Relaxed structures from a DFT study of Re on Ti's site in free-standing monolayer TiS3

They can include metastable forms and reference structures, such as a clean host or a free molecule. Learned potentials proposed many of the starting structures, and made any amorphous part.

A slab (ReS144Ti47, charge -1), relaxed in r2SCAN+rVV10:
192
Lattice="20.407 0 0 0 20.027 0 0 0 22" pbc="T T F"
S -0.001 1.486 8.123
S -0.001 18.515 8.122
S 3.416 1.475 8.16
S 6.807 1.474 8.193
S 10.202 1.471 8.203
S 13.597 1.473 8.193
S 16.987 1.475 8.158
S -0.001 3.522 8.18
S 3.409 3.511 8.169
S 6.807 3.509 8.196
S 10.201 3.506 8.202
S 13.596 3.509 8.195
S 16.994 3.512 8.168
S -0.001 6.485 8.196
S 3.395 6.478 8.205
S 6.797 6.48 8.199
S 10.202 6.48 8.198
S 13.607 6.48 8.198
S 17.01 6.478 8.205
S -0.001 8.521 8.21
S 3.395 8.513 8.202
S 6.799 8.516 8.2
S 10.202 8.515 8.2
S 13.605 8.515 8.2
S 17.01 8.513 8.201
S -0.001 11.481 8.209
S 3.395 11.488 8.202
S 6.799 11.486 8.2
S 10.202 11.487 8.199
S 13.605 11.486 8.2
S 17.01 11.487 8.202
S -0.001 13.516 8.196
S 3.394 13.523 8.204
S 6.798 13.521 8.199
S 10.202 13.523 8.199
S 13.606 13.521 8.198
S 17.01 13.522 8.204
S -0.001 16.479 8.18
S 3.409 16.49 8.17
S 6.807 16.493 8.196
S 10.202 16.496 8.201
S 13.597 16.493 8.195
S 16.993 16.489 8.168
S 3.416 18.526 8.16
S 6.808 18.528 8.193
S 10.202 18.532 8.204
S 13.596 18.528 8.193
S 16.987 18.525 8.157
Ti 1.71 2.479 9.643
Ti 18.693 2.48 9.64
Ti 1.71 17.522 9.643
Ti 18.693 17.521 9.64
Ti 5.109 2.49 9.691
Ti 8.504 2.489 9.706
Ti 11.9 2.489 9.706
Ti 15.295 2.49 9.69
Ti 1.697 7.497 9.707
Ti 5.1 7.497 9.704
Ti 8.502 7.497 9.702
Ti 11.903 7.497 9.702
Ti 15.304 7.497 9.703
Ti 18.708 7.497 9.707
Ti 1.697 12.504 9.707
Ti 5.1 12.504 9.704
Ti 8.502 12.505 9.703
Ti 11.903 12.505 9.702
Ti 15.304 12.504 9.703
Ti 18.708 12.504 9.707
Ti 5.109 17.511 9.691
Ti 8.504 17.513 9.706
Ti 11.9 17.513 9.706
Ti 15.295 17.512 9.69
S 1.702 20.014 10.516
S 18.696 20.014 10.509
S 1.681 4.965 10.599
S 5.095 4.987 10.591
S 8.501 4.991 10.596
S 11.904 4.991 10.595
S 15.309 4.987 10.59
S 18.724 4.966 10.598
S 1.697 10.001 10.603
S 5.096 10.001 10.597
S 8.5 10.001 10.595
S 11.904 10.001 10.595
S 15.308 10.001 10.597
S 18.708 10.001 10.603
S 1.681 15.036 10.599
S 5.095 15.014 10.591
S 8.501 15.011 10.596
S 11.903 15.011 10.595
S 15.309 15.014 10.59
S 18.724 15.035 10.598
S 5.099 20.014 10.579
S 8.497 20.015 10.604
S 11.905 20.015 10.604
S 15.305 20.014 10.579
S 20.403 2.38 11.429
S 3.38 2.479 11.44
S 17.026 2.48 11.438
S 3.379 17.522 11.439
S 17.026 17.521 11.438
S 20.403 17.621 11.429
S 6.792 2.485 11.467
S 10.202 2.487 11.475
S 13.613 2.486 11.467
S -0.001 7.491 11.48
S 3.396 7.489 11.47
S 6.799 7.494 11.469
S 10.202 7.496 11.469
S 13.606 7.494 11.469
S 17.009 7.49 11.47
S -0.001 12.51 11.48
S 3.396 12.512 11.47
S 6.799 12.508 11.469
S 10.202 12.506 11.469
S 13.606 12.507 11.469
S 17.009 12.512 11.47
S 6.792 17.517 11.467
S 10.202 17.516 11.476
S 13.612 17.516 11.466
Re 20.398 20.015 12.238
Ti 3.354 20.014 12.299
Ti 17.06 20.014 12.299
Ti -0.002 5.026 12.374
Ti 3.401 4.99 12.353
Ti 6.802 4.991 12.36
Ti 10.202 4.992 12.363
Ti 13.603 4.991 12.359
Ti 17.003 4.99 12.352
Ti -0.001 10.001 12.372
Ti 3.401 10.001 12.366
Ti 6.802 10.001 12.362
Ti 10.202 10.001 12.361
Ti 13.603 10.001 12.362
Ti 17.003 10.001 12.365
Ti -0.002 14.976 12.374
Ti 3.401 15.012 12.353
Ti 6.802 15.011 12.36
Ti 10.202 15.01 12.363
Ti 13.602 15.011 12.359
Ti 17.003 15.011 12.352
Ti 6.782 20.014 12.358
Ti 10.203 20.015 12.37
Ti 13.627 20.015 12.357
S 1.614 0.989 13.802
S 5.036 1.004 13.843
S 15.37 1.003 13.841
S 18.785 0.99 13.807
S 1.615 19.012 13.801
S 5.037 18.998 13.843
S 15.368 18.998 13.841
S 18.786 19.013 13.811
S 8.482 1.005 13.867
S 11.923 1.005 13.866
S 1.693 3.975 13.863
S 5.094 3.972 13.862
S 8.499 3.975 13.868
S 11.906 3.975 13.867
S 15.311 3.971 13.861
S 18.711 3.976 13.862
S 1.71 6.009 13.878
S 5.098 6.006 13.86
S 8.499 6.011 13.864
S 11.905 6.01 13.863
S 15.306 6.006 13.859
S 18.694 6.01 13.877
S 1.7 8.983 13.872
S 5.1 8.983 13.868
S 8.501 8.983 13.865
S 11.903 8.983 13.865
S 15.304 8.983 13.867
S 18.705 8.984 13.872
S 1.7 11.018 13.872
S 5.1 11.019 13.867
S 8.501 11.019 13.865
S 11.903 11.019 13.865
S 15.304 11.019 13.867
S 18.704 11.019 13.872
S 1.711 13.992 13.877
S 5.099 13.996 13.86
S 8.5 13.991 13.864
S 11.905 13.992 13.864
S 15.306 13.996 13.859
S 18.694 13.992 13.878
S 1.693 16.026 13.863
S 5.093 16.031 13.862
S 8.499 16.027 13.868
S 11.906 16.027 13.867
S 15.311 16.031 13.861
S 18.71 16.027 13.861
S 8.482 18.997 13.867
S 11.923 18.997 13.867

A slab (ReS144Ti47, charge -1, net moment 2 μB), relaxed in r2SCAN+rVV10:
192
Lattice="20.407 0 0 0 20.027 0 0 0 22" pbc="T T F"
S 3.432 3.518 8.123
S 16.973 3.518 8.123
S -0.001 3.562 8.06
S -0.001 6.502 8.146
S 3.398 6.494 8.142
S 6.8 6.482 8.145
S 10.202 6.478 8.148
S 13.605 6.482 8.145
S 17.007 6.494 8.142
S -0.001 8.537 8.132
S 3.412 8.53 8.14
S 6.808 8.518 8.15
S 13.596 8.518 8.15
S 16.993 8.53 8.141
S 3.4 11.494 8.145
S 6.802 11.492 8.15
S 13.602 11.491 8.15
S 17.005 11.494 8.145
S -0.001 13.52 8.143
S -0.001 16.474 8.128
S 3.407 16.498 8.136
S 16.998 16.498 8.136
S -0.001 18.514 8.13
S 3.407 18.535 8.148
S 16.997 18.535 8.149
S -0.001 1.523 8.151
S 3.372 1.482 8.153
S 6.786 1.469 8.158
S 10.202 1.465 8.165
S 13.618 1.469 8.158
S 17.033 1.481 8.154
S 6.813 3.504 8.167
S 10.202 3.5 8.17
S 13.592 3.504 8.167
S 10.202 8.514 8.152
S -0.001 11.485 8.152
S 10.202 11.491 8.152
S 3.401 13.529 8.154
S 6.803 13.527 8.151
S 10.202 13.526 8.152
S 13.602 13.527 8.151
S 17.003 13.529 8.154
S 6.803 16.499 8.163
S 10.202 16.498 8.169
S 13.602 16.498 8.163
S 6.802 18.534 8.164
S 10.202 18.534 8.167
S 13.602 18.534 8.164
Ti 1.68 2.57 9.619
Ti 18.725 2.569 9.619
Ti 1.703 7.522 9.64
Ti 5.103 7.504 9.649
Ti 15.302 7.504 9.649
Ti 18.702 7.522 9.64
Ti 1.704 17.502 9.62
Ti 18.701 17.502 9.62
Ti 5.087 2.49 9.657
Ti 8.497 2.48 9.668
Ti 11.907 2.48 9.668
Ti 15.318 2.49 9.657
Ti 8.502 7.496 9.654
Ti 11.902 7.496 9.654
Ti 1.7 12.505 9.65
Ti 5.103 12.507 9.653
Ti 8.503 12.508 9.656
Ti 11.902 12.508 9.656
Ti 15.301 12.507 9.653
Ti 18.705 12.505 9.651
Ti 5.101 17.515 9.66
Ti 8.502 17.516 9.671
Ti 11.902 17.516 9.671
Ti 15.303 17.515 9.661
S 1.708 5.027 10.522
S 5.1 4.995 10.542
S 8.501 4.99 10.549
S 11.903 4.99 10.549
S 15.305 4.995 10.541
S 18.697 5.027 10.522
S 1.702 10.01 10.543
S 5.103 10.005 10.544
S 8.502 10.003 10.546
S 11.902 10.003 10.546
S 15.302 10.005 10.544
S 18.703 10.01 10.543
S 1.69 15.004 10.548
S 5.098 15.012 10.549
S 15.306 15.012 10.549
S 18.714 15.004 10.548
S 1.644 19.996 10.525
S 18.761 19.996 10.527
S 8.501 15.014 10.555
S 11.903 15.014 10.555
S 5.08 20.012 10.554
S 8.496 20.015 10.569
S 11.909 20.015 10.569
S 15.324 20.012 10.555
S 3.366 2.493 11.401
S 6.786 2.487 11.426
S 10.202 2.489 11.432
S 13.619 2.487 11.426
S 17.039 2.492 11.401
S -0.001 2.607 11.366
S -0.001 7.516 11.406
S 3.401 7.506 11.412
S 6.8 7.498 11.418
S 10.202 7.497 11.42
S 13.604 7.498 11.417
S 17.004 7.506 11.412
S -0.001 12.502 11.422
S 3.4 12.506 11.418
S 6.801 12.507 11.421
S 10.202 12.508 11.423
S 13.603 12.507 11.421
S 17.004 12.506 11.418
S -0.001 17.488 11.412
S 3.371 17.5 11.413
S 6.789 17.514 11.43
S 10.202 17.517 11.436
S 13.616 17.515 11.43
S 17.033 17.501 11.413
Ti 10.202 0.003 12.332
Ti -0.001 5.024 12.287
Ti 3.397 4.999 12.301
Ti 6.798 4.994 12.311
Ti 10.202 4.996 12.315
Ti 13.606 4.995 12.31
Ti 17.008 4.999 12.301
Ti -0.001 10.002 12.31
Ti 3.403 10.002 12.31
Ti 6.803 10.003 12.312
Ti 10.202 10.003 12.313
Ti 13.602 10.003 12.312
Ti 17.002 10.002 12.31
Ti -0.001 14.965 12.327
Ti 3.4 14.996 12.312
Ti 6.8 15.011 12.319
Ti 10.202 15.013 12.322
Ti 13.604 15.011 12.319
Ti 17.004 14.996 12.312
Re 0 19.757 12.294
Ti 3.306 19.962 12.283
Ti 6.763 20.024 12.321
Ti 13.64 20.024 12.321
Ti 17.096 19.964 12.283
S 1.554 0.948 13.704
S 18.852 0.947 13.704
S 4.975 0.986 13.814
S 8.465 1.009 13.838
S 11.938 1.009 13.839
S 15.428 0.986 13.814
S 1.697 3.983 13.799
S 5.101 3.971 13.803
S 8.502 3.978 13.815
S 11.903 3.978 13.814
S 15.303 3.971 13.802
S 18.706 3.983 13.799
S 1.701 6.019 13.805
S 5.093 6.007 13.813
S 8.497 6.013 13.816
S 11.907 6.013 13.816
S 15.312 6.006 13.813
S 18.705 6.019 13.806
S 1.7 8.984 13.815
S 5.102 8.98 13.811
S 8.502 8.984 13.815
S 11.902 8.984 13.815
S 15.302 8.98 13.811
S 18.704 8.984 13.814
S 1.699 11.019 13.81
S 5.099 11.016 13.818
S 8.501 11.019 13.816
S 11.903 11.019 13.816
S 15.305 11.015 13.819
S 18.706 11.019 13.811
S 1.709 13.979 13.84
S 5.104 13.983 13.814
S 8.502 13.991 13.819
S 11.903 13.991 13.819
S 15.3 13.983 13.813
S 18.695 13.979 13.839
S 1.692 16.014 13.803
S 5.086 16.019 13.825
S 8.496 16.026 13.829
S 11.908 16.026 13.829
S 15.318 16.018 13.826
S 18.713 16.014 13.804
S 5.093 18.985 13.804
S 8.497 19.003 13.816
S 11.909 19.003 13.816
S 15.312 18.986 13.803
S 1.705 18.974 13.94
S 18.699 18.973 13.936

A slab (ReS144Ti47, charge -1), relaxed in HSE06:
192
Lattice="20.373 0 0 0 20.0266 0 0 0 22" pbc="T T F"
S 16.936 18.488 7.841
S 0.031 1.479 7.92
S 10.189 1.487 7.95
S 13.585 1.488 7.932
S 16.967 1.515 7.873
S 13.57 3.514 7.927
S 16.969 3.542 7.909
S 13.577 13.51 7.95
S 0.029 16.506 7.928
S 13.553 16.493 7.916
S 16.945 16.46 7.874
S 0.02 18.535 7.924
S 13.56 18.519 7.922
S 3.401 1.453 8.032
S 6.785 1.48 7.987
S 0.028 3.507 7.985
S 3.381 3.478 8.002
S 6.772 3.506 7.988
S 10.174 3.513 7.955
S 0.006 6.486 7.975
S 3.387 6.471 8.002
S 6.777 6.486 7.983
S 10.176 6.489 7.968
S 13.58 6.488 7.96
S 16.986 6.489 7.966
S 0.005 8.512 7.992
S 3.384 8.498 7.986
S 6.774 8.512 7.985
S 10.174 8.515 7.968
S 13.58 8.514 7.959
S 16.989 8.515 7.972
S 0.008 11.495 7.975
S 3.389 11.503 7.992
S 6.772 11.506 7.982
S 10.167 11.493 7.966
S 13.571 11.484 7.951
S 16.984 11.478 7.96
S 0.004 13.521 7.973
S 3.387 13.53 7.984
S 6.775 13.532 7.985
S 10.173 13.519 7.963
S 16.983 13.504 7.953
S 3.389 16.52 8.011
S 6.761 16.52 7.989
S 10.16 16.5 7.954
S 3.392 18.546 8
S 6.764 18.545 8.003
S 10.167 18.526 7.95
Ti 18.639 17.513 9.325
Ti 11.892 2.495 9.43
Ti 15.289 2.496 9.405
Ti 18.66 2.473 9.373
Ti 11.881 7.5 9.448
Ti 15.282 7.498 9.447
Ti 11.877 12.505 9.443
Ti 15.277 12.498 9.435
Ti 11.879 17.514 9.425
Ti 15.274 17.507 9.388
Ti 1.677 2.44 9.494
Ti 5.089 2.485 9.496
Ti 8.493 2.495 9.453
Ti 1.69 7.49 9.484
Ti 5.082 7.494 9.48
Ti 8.48 7.5 9.463
Ti 18.681 7.492 9.466
Ti 1.692 12.518 9.475
Ti 5.08 12.522 9.48
Ti 8.476 12.514 9.462
Ti 18.678 12.506 9.454
Ti 5.071 17.539 9.507
Ti 8.479 17.523 9.456
Ti 1.686 17.552 9.474
S 18.559 20.016 10.115
S 11.882 5.001 10.333
S 15.283 4.999 10.322
S 18.697 4.986 10.347
S 11.878 10.002 10.341
S 15.279 9.999 10.341
S 11.876 15.004 10.324
S 15.275 14.997 10.303
S 18.685 15.005 10.316
S 8.523 20.018 10.34
S 11.9 20.015 10.317
S 15.279 20.013 10.279
S 5.089 0.001 10.412
S 1.676 4.96 10.384
S 5.079 4.997 10.378
S 8.481 5.002 10.354
S 1.692 10.005 10.365
S 5.082 10.01 10.365
S 8.478 10.007 10.354
S 18.679 10.003 10.356
S 1.679 15.043 10.365
S 5.077 15.029 10.373
S 8.477 15.012 10.352
S 1.651 20.017 10.417
S 16.994 17.497 11.122
S 20.33 2.339 11.232
S 6.812 2.501 11.22
S 10.207 2.5 11.192
S 13.608 2.499 11.168
S 17.004 2.494 11.151
S 3.385 7.5 11.234
S 6.786 7.503 11.224
S 10.186 7.502 11.208
S 13.581 7.5 11.199
S 16.975 7.495 11.207
S 20.366 7.493 11.233
S 3.382 12.525 11.232
S 6.783 12.515 11.224
S 10.184 12.507 11.205
S 13.579 12.502 11.191
S 16.97 12.503 11.194
S 20.368 12.517 11.223
S 6.798 17.516 11.228
S 10.2 17.506 11.192
S 13.601 17.501 11.158
S 20.287 17.584 11.167
S 3.392 2.51 11.257
S 3.364 17.541 11.26
Re 20.084 19.93 11.914
Ti 17.12 20.004 12.022
Ti 3.374 4.975 12.144
Ti 6.784 4.991 12.119
Ti 10.189 4.989 12.096
Ti 13.587 4.982 12.079
Ti 16.98 4.974 12.076
Ti 20.367 4.975 12.138
Ti 3.387 10.013 12.12
Ti 6.784 10.01 12.113
Ti 10.182 10.005 12.1
Ti 13.578 10.001 12.092
Ti 16.974 10.001 12.099
Ti 20.369 10.006 12.118
Ti 6.784 15.03 12.118
Ti 10.188 15.016 12.091
Ti 13.584 15.016 12.067
Ti 16.973 15.017 12.053
Ti 20.358 15.037 12.109
Ti 3.375 15.071 12.127
Ti 6.838 20.005 12.096
Ti 10.245 20.001 12.082
Ti 13.67 20.007 12.052
Ti 3.403 0.128 12.268
S 11.973 0.995 13.544
S 15.364 0.988 13.532
S 15.279 16.038 13.539
S 15.315 18.996 13.535
S 1.429 19.464 13.506
S 18.751 0.93 13.607
S 5.377 1.034 13.641
S 8.62 1.001 13.562
S 1.674 3.964 13.645
S 5.08 3.981 13.621
S 8.485 3.981 13.598
S 11.883 3.971 13.574
S 15.272 3.96 13.562
S 18.645 3.95 13.578
S 1.676 6.009 13.588
S 5.091 6.007 13.609
S 8.502 6.007 13.59
S 11.898 5.997 13.574
S 15.284 5.987 13.567
S 18.655 5.977 13.607
S 1.69 9.015 13.627
S 5.088 9.002 13.606
S 8.486 8.995 13.594
S 11.881 8.991 13.584
S 15.273 8.989 13.584
S 18.664 8.982 13.586
S 1.69 11.043 13.587
S 5.09 11.029 13.601
S 8.491 11.022 13.593
S 11.885 11.017 13.582
S 15.273 11.016 13.581
S 18.664 11.009 13.606
S 5.072 14.036 13.608
S 8.488 14.009 13.592
S 11.892 14.006 13.569
S 15.281 14.012 13.555
S 18.651 13.994 13.552
S 1.672 14.088 13.632
S 8.504 16.035 13.589
S 11.896 16.032 13.562
S 18.645 16.019 13.587
S 1.666 16.121 13.572
S 5.1 16.063 13.604
S 8.508 19.009 13.604
S 11.923 19 13.564
S 18.644 18.958 13.58
S 5.076 19.065 13.674
S 2.394 1.112 14.159

A slab (ReS144Ti47, charge -2, net moment 1 μB), relaxed in r2SCAN+rVV10:
192
Lattice="20.407 0 0 0 20.027 0 0 0 22" pbc="T T F"
S 0.007 3.564 8.021
S 3.442 3.515 8.119
S 16.964 3.52 8.096
S 3.398 6.501 8.145
S 17.01 6.496 8.141
S 0.003 8.541 8.114
S 3.42 8.538 8.14
S 16.991 8.533 8.128
S -0.001 11.493 8.136
S 3.401 11.507 8.148
S 16.999 11.496 8.129
S 17.004 13.532 8.148
S 20.403 13.529 8.143
S 16.982 16.492 8.125
S 20.397 16.477 8.111
S 16.997 18.53 8.147
S 20.399 18.516 8.146
S 3.358 1.478 8.166
S 6.786 1.469 8.163
S 10.211 1.461 8.175
S 13.637 1.461 8.172
S 17.048 1.484 8.168
S 20.397 1.527 8.175
S 6.82 3.504 8.179
S 10.204 3.496 8.186
S 13.585 3.496 8.171
S 0.001 6.504 8.15
S 6.801 6.485 8.152
S 10.205 6.477 8.157
S 13.609 6.481 8.151
S 6.815 8.522 8.157
S 10.206 8.514 8.16
S 13.596 8.518 8.153
S 6.799 11.5 8.163
S 10.197 11.496 8.164
S 13.593 11.496 8.151
S 3.399 13.544 8.165
S 6.802 13.536 8.165
S 10.202 13.533 8.164
S 13.602 13.534 8.158
S 3.398 16.503 8.15
S 6.794 16.504 8.18
S 10.193 16.503 8.185
S 13.588 16.497 8.174
S 3.397 18.542 8.169
S 6.797 18.54 8.183
S 10.2 18.538 8.185
S 13.601 18.535 8.173
Ti 1.661 2.598 9.625
Ti 18.724 2.61 9.628
Ti 1.697 7.532 9.64
Ti 18.703 7.532 9.637
Ti 1.682 17.493 9.635
Ti 18.689 17.481 9.625
Ti 5.078 2.491 9.662
Ti 8.5 2.475 9.679
Ti 11.922 2.473 9.681
Ti 15.34 2.499 9.666
Ti 5.099 7.509 9.654
Ti 8.505 7.496 9.662
Ti 11.912 7.495 9.662
Ti 15.314 7.506 9.652
Ti 1.684 12.511 9.653
Ti 5.092 12.518 9.665
Ti 8.501 12.515 9.669
Ti 11.908 12.513 9.666
Ti 15.313 12.507 9.653
Ti 18.702 12.506 9.651
Ti 5.085 17.52 9.678
Ti 8.497 17.521 9.688
Ti 11.908 17.519 9.686
Ti 15.31 17.508 9.665
S 1.718 5.049 10.517
S 5.105 5.002 10.545
S 15.31 5 10.543
S 18.698 5.051 10.506
S 1.697 10.018 10.544
S 5.103 10.013 10.549
S 15.305 10.007 10.545
S 18.703 10.02 10.529
S 18.705 15.002 10.55
S 8.506 4.993 10.558
S 11.909 4.991 10.557
S 8.502 10.006 10.554
S 11.902 10.004 10.551
S 1.67 14.999 10.576
S 5.093 15.016 10.566
S 8.497 15.017 10.571
S 11.9 15.013 10.568
S 15.321 15.002 10.573
S 1.58 19.973 10.584
S 5.063 20.018 10.567
S 8.488 20.017 10.586
S 11.913 20.014 10.586
S 15.357 20 10.588
S 18.744 19.967 10.557
S 0.004 2.665 11.339
S 3.366 2.499 11.4
S 6.785 2.49 11.432
S 10.207 2.489 11.44
S 13.632 2.486 11.433
S 17.047 2.526 11.391
S -0.002 7.531 11.397
S 3.399 7.517 11.412
S 6.801 7.503 11.42
S 10.206 7.499 11.423
S 13.612 7.5 11.419
S 17.01 7.515 11.405
S 3.391 12.51 11.422
S 6.798 12.511 11.428
S 10.202 12.509 11.428
S 13.608 12.505 11.422
S 17.001 12.495 11.403
S 20.403 12.498 11.407
S 20.398 17.435 11.399
S 3.363 17.503 11.426
S 6.783 17.52 11.443
S 10.201 17.518 11.447
S 13.62 17.509 11.438
S 17.014 17.466 11.404
Ti 6.761 0.006 12.334
Ti 10.215 0.006 12.344
Ti 3.387 5.007 12.299
Ti 6.797 4.998 12.313
Ti 10.213 4.995 12.319
Ti 13.628 4.989 12.313
Ti 17.037 4.988 12.309
Ti 20.392 5.032 12.29
Ti 3.384 10.012 12.308
Ti 6.797 10.007 12.314
Ti 10.208 10.004 12.315
Ti 13.62 10.005 12.309
Ti 17.03 10.025 12.325
Ti 20.376 10.029 12.325
Ti 3.361 15.003 12.32
Ti 6.787 15.015 12.329
Ti 10.209 15.015 12.331
Ti 13.635 15.009 12.321
Ti 3.302 19.965 12.291
Ti 13.678 20.009 12.332
Ti 17.073 15.014 12.398
Ti 20.32 14.993 12.417
Re 20.297 19.666 12.374
Ti 17.157 19.866 12.387
S 1.471 0.954 13.65
S 18.818 1.033 13.641
S 18.689 13.78 13.705
S 4.94 0.993 13.832
S 11.952 1.005 13.849
S 15.444 0.966 13.825
S 18.737 3.929 13.763
S 1.706 3.992 13.799
S 5.105 3.976 13.8
S 8.506 3.98 13.817
S 11.912 3.976 13.817
S 15.318 3.966 13.809
S 1.7 6.029 13.802
S 5.092 6.012 13.816
S 8.502 6.016 13.82
S 11.917 6.011 13.82
S 15.321 6.004 13.812
S 18.704 6.028 13.797
S 1.691 9.002 13.817
S 5.095 8.985 13.809
S 8.501 8.986 13.817
S 11.908 8.984 13.814
S 15.312 8.988 13.81
S 18.705 8.955 13.766
S 1.699 11.038 13.81
S 5.097 11.021 13.82
S 8.502 11.022 13.818
S 11.907 11.02 13.817
S 15.302 11.024 13.82
S 18.703 11.085 13.813
S 5.093 13.988 13.821
S 8.498 13.994 13.828
S 11.906 13.99 13.824
S 15.303 13.986 13.839
S 1.691 16.035 13.824
S 5.077 16.022 13.832
S 8.494 16.029 13.836
S 11.911 16.025 13.832
S 15.307 16.019 13.85
S 18.711 16.274 13.798
S 18.706 18.533 13.84
S 5.09 18.993 13.815
S 8.494 19.007 13.825
S 11.907 18.999 13.826
S 8.458 1.014 13.854
S 1.696 14.001 13.874
S 15.299 18.967 13.867
S 1.705 18.993 13.979

A slab (ReS144Ti47, charge -2, net moment 3 μB), relaxed in r2SCAN+rVV10:
192
Lattice="20.407 0 0 0 20.027 0 0 0 22" pbc="T T F"
S 3.407 1.503 7.941
S 3.428 16.446 7.946
S 3.438 18.484 7.907
S 6.798 1.483 7.987
S 10.199 1.481 8.005
S 13.605 1.478 8.031
S 20.383 1.481 7.969
S 3.41 3.541 7.974
S 6.814 3.52 7.992
S 10.214 3.518 8.015
S 13.618 3.514 8.038
S 17.014 3.497 8.042
S 20.39 3.518 8.031
S 3.395 6.482 8.025
S 6.804 6.482 8.018
S 10.214 6.482 8.023
S 13.619 6.481 8.036
S 20.404 6.481 8.031
S 0 8.518 8.045
S 3.394 8.517 8.027
S 6.806 8.518 8.017
S 10.216 8.519 8.024
S 13.621 8.517 8.037
S 17.02 8.506 8.04
S 3.396 11.471 8.022
S 6.81 11.478 8.012
S 10.219 11.485 8.022
S 13.621 11.494 8.035
S 17.013 11.494 8.045
S 20.401 11.484 8.035
S 0 13.52 8.031
S 3.398 13.506 8.015
S 6.806 13.514 8.012
S 10.216 13.522 8.021
S 13.621 13.531 8.037
S 17.018 13.531 8.04
S 6.825 16.482 7.983
S 10.222 16.49 8.013
S 13.624 16.504 8.039
S 20.379 16.483 7.992
S 6.822 18.518 7.981
S 10.218 18.526 8.007
S 13.621 18.539 8.039
S 17.007 18.542 8.028
S 20.397 18.521 7.964
S 16.995 1.461 8.051
S 17.017 6.47 8.052
S 17.005 16.506 8.05
Ti 1.717 2.482 9.45
Ti 1.737 17.493 9.409
Ti 5.102 2.496 9.486
Ti 8.499 2.495 9.508
Ti 11.898 2.496 9.526
Ti 18.711 2.458 9.534
Ti 1.698 7.493 9.54
Ti 5.103 7.497 9.524
Ti 8.508 7.499 9.524
Ti 11.914 7.499 9.535
Ti 15.317 7.495 9.55
Ti 1.699 12.502 9.532
Ti 5.105 12.496 9.516
Ti 8.51 12.502 9.52
Ti 11.915 12.51 9.534
Ti 15.317 12.517 9.549
Ti 18.713 12.513 9.548
Ti 5.113 17.499 9.472
Ti 8.508 17.509 9.505
Ti 11.909 17.516 9.528
Ti 18.705 17.542 9.523
Ti 15.302 2.49 9.554
Ti 18.715 7.491 9.554
Ti 15.315 17.531 9.559
S 1.821 19.998 10.197
S 18.749 0.004 10.443
S 1.684 4.976 10.424
S 5.101 4.993 10.402
S 8.507 4.995 10.41
S 11.912 4.996 10.427
S 15.32 4.989 10.444
S 1.699 10.001 10.432
S 5.103 9.997 10.418
S 8.51 10 10.417
S 11.915 10.004 10.426
S 15.318 10.006 10.436
S 18.714 10.003 10.439
S 1.691 15.013 10.403
S 5.105 15.001 10.39
S 8.509 15.005 10.404
S 11.913 15.011 10.424
S 15.32 15.027 10.441
S 18.725 15.048 10.441
S 5.112 20.013 10.353
S 8.493 20.014 10.392
S 11.879 20.017 10.41
S 18.733 4.954 10.453
S 15.308 20.022 10.451
S 3.373 2.486 11.242
S 3.386 17.505 11.219
S 0.061 17.587 11.249
S 0.03 2.35 11.305
S 6.78 2.493 11.261
S 10.187 2.493 11.281
S 13.591 2.493 11.299
S 17.015 2.49 11.319
S 0.008 7.49 11.318
S 3.405 7.491 11.295
S 6.805 7.496 11.287
S 10.207 7.498 11.293
S 13.611 7.498 11.306
S 17.018 7.493 11.315
S 0.006 12.516 11.311
S 3.407 12.504 11.286
S 6.805 12.502 11.282
S 10.207 12.506 11.291
S 13.613 12.513 11.306
S 17.019 12.523 11.314
S 6.785 17.507 11.254
S 10.192 17.509 11.281
S 13.601 17.517 11.305
S 17.031 17.552 11.322
Re 0.245 19.964 11.964
Ti 3.3 0 12.09
Ti 6.733 20.011 12.136
Ti 0.014 5.004 12.223
Ti 3.407 4.986 12.17
Ti 6.804 4.987 12.171
Ti 10.205 4.989 12.184
Ti 13.612 4.988 12.201
Ti 17.025 4.976 12.216
Ti 0.005 10.004 12.204
Ti 3.407 10 12.186
Ti 6.808 10 12.179
Ti 10.209 10.002 12.184
Ti 13.612 10.005 12.195
Ti 17.014 10.007 12.203
Ti 0.013 15.01 12.205
Ti 3.407 15.012 12.155
Ti 6.802 15.011 12.162
Ti 10.202 15.011 12.18
Ti 13.609 15.021 12.198
Ti 17.021 15.051 12.208
Ti 10.154 20.001 12.164
Ti 13.562 19.998 12.17
Ti 16.989 0.066 12.271
S 5.014 1.005 13.631
S 8.422 1.002 13.648
S 1.723 18.973 13.613
S 5.053 19.004 13.632
S 18.939 19.264 13.571
S 1.573 0.951 13.684
S 11.795 1.002 13.661
S 15.084 1.025 13.701
S 1.735 3.956 13.682
S 5.113 3.966 13.678
S 8.509 3.969 13.686
S 11.916 3.973 13.704
S 15.334 3.974 13.726
S 18.753 3.957 13.725
S 1.722 5.992 13.724
S 5.104 6.002 13.676
S 8.495 6.005 13.681
S 11.895 6.009 13.693
S 15.302 6.01 13.701
S 18.706 6.005 13.709
S 1.714 8.975 13.69
S 5.111 8.984 13.69
S 8.509 8.983 13.687
S 11.909 8.986 13.694
S 15.313 8.992 13.707
S 18.717 8.998 13.72
S 1.71 11.012 13.71
S 5.109 11.021 13.685
S 8.504 11.02 13.686
S 11.903 11.023 13.693
S 15.307 11.029 13.7
S 18.712 11.036 13.697
S 1.728 13.983 13.676
S 5.106 14.003 13.672
S 8.501 13.996 13.68
S 11.908 13.998 13.695
S 15.323 14.019 13.708
S 18.721 14.047 13.727
S 1.718 16.018 13.703
S 5.101 16.039 13.66
S 8.493 16.032 13.675
S 11.891 16.033 13.694
S 15.298 16.055 13.705
S 18.728 16.089 13.697
S 8.469 18.996 13.667
S 11.903 18.998 13.699
S 15.357 19.039 13.75
S 18.206 1.06 14.093
